Relaxed structures: I4/mmm In(110) on Cmcm ZrSi2(010)

5 cells of In(110) on 4 of ZrSi2(010), with [3-3-1] along [001]; the film is strained by −0.8% and −1.4% in the plane and +2.8% along its normal. The learned potential PET-MAD placed the film on the substrate, for up to three pairs of terminations. DFT then relaxed up to 6 Å on each side of the interface, with the rest of the substrate held and the rest of the film rigid, and the same atoms of each slab alone.

The interface (In25Si32Zr16), relaxed in r2SCAN+rVV10:
73
Lattice="7.3272 0 0 0 7.3641 0 0 0 38.4" pbc="T T F"
Si 2.749 0.001 6.978
Si 6.413 0.001 6.978
Si 0.911 1.836 6.976
Si 4.575 1.836 6.976
Si 2.749 3.683 6.978
Si 6.413 3.683 6.978
Si 0.911 5.518 6.976
Si 4.575 5.518 6.976
Zr 2.746 1.838 9.151
Zr 6.41 1.838 9.151
Zr 2.746 5.52 9.151
Zr 6.41 5.52 9.151
Si 0.915 3.68 9.893
Si 4.578 3.68 9.893
Si 0.915 7.362 9.893
Si 4.578 7.362 9.893
Si 2.748 0 11.451
Si 6.411 0 11.451
Si 2.748 3.682 11.451
Si 6.411 3.682 11.451
Zr 0.916 1.841 12.246
Zr 4.58 1.841 12.246
Zr 0.916 5.523 12.246
Zr 4.58 5.523 12.246
Si 0.916 0 14.383
Si 4.58 0 14.383
Si 2.748 1.841 14.385
Si 6.411 1.841 14.385
Si 0.916 3.682 14.383
Si 4.58 3.682 14.383
Si 2.748 5.523 14.385
Si 6.411 5.523 14.385
Zr 6.41 0.006 16.526
Zr 2.748 3.685 16.52
Zr 6.414 3.677 16.526
Zr 2.746 7.362 16.52
Si 0.901 5.526 17.332
Si 4.595 5.522 17.331
Si 0.942 1.842 17.409
Si 4.553 1.841 17.407
Si 6.412 1.842 18.932
Si 2.747 5.525 18.85
Si 2.748 1.842 19.039
Si 6.413 5.525 18.951
Zr 0.923 3.718 19.542
Zr 4.558 3.705 19.533
Zr 0.939 7.345 19.548
Zr 4.574 7.33 19.535
In 2.755 5.52 21.556
In 4.236 1.611 21.993
In 1.221 2.081 22.014
In 6.16 4.049 22.028
In 6.636 7.021 22.034
In 2.036 0.274 24.312
In 3.457 3.384 24.328
In 0.622 4.798 24.381
In 4.881 6.235 24.398
In 6.403 1.841 24.493
In 4.204 1.107 26.943
In 1.273 2.58 26.943
In 5.67 4.053 26.943
In 2.739 5.526 26.943
In 7.135 6.999 26.943
In 2.004 0.364 29.308
In 6.4 1.837 29.308
In 3.469 3.31 29.308
In 0.538 4.782 29.308
In 4.934 6.255 29.308
In 4.202 1.103 31.69
In 1.271 2.576 31.69
In 5.667 4.049 31.69
In 2.736 5.522 31.69
In 7.133 6.994 31.69

The strained slab of I4/mmm In(110) alone (In25), relaxed in r2SCAN+rVV10:
25
Lattice="7.3272 0 0 0 7.3641 0 0 0 23.04" pbc="T T F"
In 4.163 1.105 6.41
In 1.234 2.581 6.414
In 5.63 4.05 6.422
In 2.697 5.523 6.414
In 7.092 6.998 6.416
In 1.972 0.374 8.913
In 6.367 1.846 8.918
In 3.436 3.319 8.918
In 0.507 4.793 8.919
In 4.901 6.267 8.917
In 4.211 1.136 11.525
In 1.28 2.609 11.525
In 5.676 4.082 11.525
In 2.745 5.555 11.525
In 7.142 7.028 11.525
In 2.01 0.393 13.89
In 6.407 1.866 13.89
In 3.476 3.339 13.89
In 0.545 4.812 13.89
In 4.941 6.284 13.89
In 4.209 1.132 16.272
In 1.278 2.605 16.272
In 5.674 4.078 16.272
In 2.743 5.551 16.272
In 7.14 7.024 16.272

The interface (In25Si32Zr16), relaxed in r2SCAN+rVV10:
73
Lattice="7.3272 0 0 0 7.3641 0 0 0 38.4" pbc="T T F"
Si 2.745 1.839 6.889
Si 6.409 1.839 6.889
Si 2.745 5.521 6.889
Si 6.409 5.521 6.889
Zr 0.913 3.681 7.478
Zr 4.577 3.681 7.478
Zr 0.913 7.363 7.478
Zr 4.577 7.363 7.478
Si 2.746 0.001 9.595
Si 6.41 0.001 9.595
Si 0.916 1.842 9.592
Si 4.579 1.842 9.592
Si 2.746 3.683 9.595
Si 6.41 3.683 9.595
Si 0.916 5.524 9.592
Si 4.579 5.524 9.592
Zr 2.748 1.841 11.743
Zr 6.411 1.841 11.743
Zr 2.748 5.523 11.743
Zr 6.411 5.523 11.743
Si 0.916 0 12.538
Si 4.58 0 12.538
Si 0.916 3.682 12.538
Si 4.58 3.682 12.538
Si 2.748 0 14.079
Si 6.411 0 14.079
Si 2.748 3.682 14.079
Si 6.411 3.682 14.079
Zr 0.916 1.841 14.874
Zr 4.58 1.841 14.874
Zr 0.916 5.523 14.874
Zr 4.58 5.523 14.874
Si 6.416 1.831 17.04
Si 0.925 3.686 17.031
Si 4.57 3.675 17.032
Si 6.407 5.529 17.04
Si 0.921 7.363 17.043
Si 4.574 7.363 17.044
Si 2.747 1.832 17.052
Si 2.748 5.527 17.051
Zr 6.411 3.679 19.142
Zr 2.747 7.361 19.146
Zr 2.745 3.676 19.191
Zr 6.412 7.361 19.192
Si 0.884 1.876 20.014
Si 4.616 1.866 19.999
Si 0.874 5.49 20.001
Si 4.614 5.479 20.01
In 4.901 0.028 22.023
In 2.724 2.18 22.029
In 2.776 5.185 22.014
In 0.579 7.331 22.038
In 6.384 3.711 22.142
In 7.127 1.607 24.593
In 4.218 3.119 24.613
In 1.267 4.49 24.625
In 5.766 6.006 24.648
In 2.777 0.104 24.787
In 4.955 0.885 27.343
In 2.024 2.358 27.343
In 6.421 3.831 27.343
In 3.49 5.304 27.343
In 0.559 6.777 27.343
In 2.755 0.142 29.708
In 7.151 1.615 29.708
In 4.22 3.088 29.708
In 1.289 4.56 29.708
In 5.686 6.033 29.708
In 4.953 0.881 32.09
In 2.022 2.354 32.09
In 6.419 3.827 32.09
In 3.488 5.3 32.09
In 0.557 6.772 32.09

The interface (In25Si32Zr16), relaxed in r2SCAN+rVV10:
73
Lattice="7.3272 0 0 0 7.3641 0 0 0 38.4" pbc="T T F"
Zr 2.744 3.681 7.037
Zr 6.407 3.681 7.037
Zr 2.744 7.363 7.037
Zr 6.407 7.363 7.037
Si 0.914 1.838 7.374
Si 4.578 1.838 7.374
Si 0.914 5.52 7.374
Si 4.578 5.52 7.374
Si 2.747 1.84 9.061
Si 6.41 1.84 9.061
Si 2.747 5.522 9.061
Si 6.41 5.522 9.061
Zr 0.915 3.68 9.969
Zr 4.578 3.68 9.969
Zr 0.915 7.362 9.969
Zr 4.578 7.362 9.969
Si 2.748 0 12.082
Si 6.411 0 12.082
Si 0.916 1.841 12.081
Si 4.58 1.841 12.081
Si 2.748 3.682 12.082
Si 6.411 3.682 12.082
Si 0.916 5.523 12.081
Si 4.58 5.523 12.081
Zr 2.748 1.841 14.219
Zr 6.411 1.841 14.219
Zr 2.748 5.523 14.219
Zr 6.411 5.523 14.219
Si 0.916 0 15.014
Si 4.58 0 15.014
Si 0.916 3.682 15.014
Si 4.58 3.682 15.014
Si 2.748 3.684 16.553
Si 6.411 3.684 16.55
Si 2.748 7.363 16.55
Si 6.411 7.363 16.551
Zr 0.923 1.849 17.331
Zr 4.583 1.841 17.333
Zr 0.913 5.523 17.336
Zr 4.571 5.517 17.339
Si 6.419 1.82 19.506
Si 0.931 3.68 19.477
Si 4.555 3.674 19.481
Si 6.408 5.533 19.515
Si 4.62 0.009 19.596
Si 2.744 1.865 19.603
Si 2.744 5.481 19.625
Si 0.89 7.362 19.598
In 6.36 3.666 21.769
In 4.866 0.591 22.331
In 2.045 2.208 22.282
In 3.304 5.187 22.343
In 0.455 6.69 22.309
In 7.157 1.6 24.599
In 4.205 2.869 24.617
In 1.12 4.557 24.692
In 5.487 5.826 24.762
In 2.661 0.041 24.972
In 4.923 0.734 27.514
In 1.992 2.207 27.514
In 6.388 3.68 27.514
In 3.457 5.153 27.514
In 0.526 6.626 27.514
In 7.119 1.464 29.879
In 4.188 2.937 29.879
In 1.257 4.409 29.879
In 5.653 5.882 29.879
In 2.722 7.355 29.879
In 4.921 0.73 32.261
In 1.99 2.203 32.261
In 6.386 3.676 32.261
In 3.455 5.149 32.261
In 0.524 6.622 32.261
